Relaxed surfaces of TiC3V2 (P-3m1)

Miller indices refer to the conventional cell with roughly a = 3.0 Å, c = 7.2 Å. A slab's termination, or an adsorbate's site, needn't be the most stable one. Unless it was free, the lattice is the bulk crystal's, which may come from another functional.

A (01-12) slab (15 C, 5 Ti and 10 V atoms), relaxed in r2SCAN:
30
Lattice="2.9732 0 0 0 8.9102 0 0 0 23.169" pbc="T T F"
C 1.487 1.549 7.33
C 1.487 7.365 7.345
C 1.487 4.459 7.362
Ti 0 8.896 7.42
V 0 3.006 7.528
V 0 5.908 7.551
C 0 3.006 9.437
Ti 1.487 1.441 9.528
V 1.487 4.521 9.512
C 0 5.942 9.472
V 1.487 7.386 9.512
C 0 8.851 9.485
V 0 5.985 11.524
C 1.487 1.446 11.612
Ti 0 2.976 11.585
C 1.487 4.506 11.557
C 1.487 7.431 11.585
V 0 8.878 11.645
Ti 1.487 4.512 13.641
C 0 0.01 13.697
V 1.487 1.432 13.657
C 0 2.946 13.732
C 0 6.011 13.684
V 1.487 7.477 13.657
V 0 0.044 15.618
V 0 2.946 15.641
Ti 0 5.967 15.749
C 1.487 1.493 15.807
C 1.487 4.404 15.839
C 1.487 7.498 15.824
